Crystal record: Li6Ac2AsP3 (Cm)

Li6Ac2AsP3 was modelled from Li3AcP2 (P-3m1; itself a constructed crystal) by replacing 25% of the P by As in an ordered pattern.

The geometry is from HSE06 (590 eV cutoff) under symmetry constraints. Values from r2SCAN and the machine-learned potential PET-OMat-S follow a separate relaxation.

Computing times, on virtual CPUs of a shared Intel Xeon server
Method | k-points | One run
HSE06 | 4×4×4 | 3 min on 4 CPUs
r2SCAN | 6×6×6 | 3.6 min on 2 CPUs
r2SCAN+D3(BJ)-ATM | 6×6×6 | 2.6 min on 2 CPUs
PET-OMat-S | n/a | under 1 s on 1 CPU
One run is the wall time to compute the 12-atom cell from scratch, at fixed geometry with those k-points, plus any analysis of its bands, orbitals and charges, which differs between methods. Semilocal runs correct the energies, forces and stresses of HSE06 for a coarse k-mesh, and a single run's time leaves them out.

Spin-orbit coupling is left out of the properties listed below, though the crystal holds Ac. The formation energy's elemental references include orthorhombic P. The HSE06 k-mesh is coarse, which can put its gap about 0.05 eV off.

The crystal is monoclinic (Cm). Its primitive cell in POSCAR format:
Li6Ac2AsP3
1.0
-4.3287 0 0
0 7.496 0.0007
2.1644 -3.7486 -7.1053
Li As P Ac
6 1 3 2
Direct
0.002 0.0011 0.004
0.5 0.501 0.9999
0.9344 0.2663 0.8687
0.4314 0.7662 0.8627
0.065 0.7263 0.13
0.5652 0.237 0.1304
0.6145 0.9479 0.229
0.1164 0.4495 0.2327
0.3838 0.0511 0.7677
0.8842 0.5505 0.7684
0.7511 0.749 0.5021
0.2521 0.2542 0.5043

Band gap (eV): HSE06 gives 1.20, r2SCAN gives 1.03
Formation energy (eV/atom): HSE06 gives −1.106, r2SCAN gives −1.131, PET-OMat-S gives −0.984
Volume per atom (Å³): HSE06 gives 19.21, r2SCAN gives 19.46, PET-OMat-S gives 19.41
Bulk modulus (GPa): HSE06 gives 55, r2SCAN gives 54, PET-OMat-S gives 52
Harmonic-mean hole mass (m_e): r2SCAN gives 0.42
Shear modulus (GPa): HSE06 gives 42, r2SCAN gives 41, PET-OMat-S gives 38

In HSE06 the gap is nearly direct in this ordered cell. PBEsol in a DFT program disagrees on the band gap, giving 0.58 eV.

At 0 K, PBEsol in a DFT program finds no imaginary vibration at the zone centre.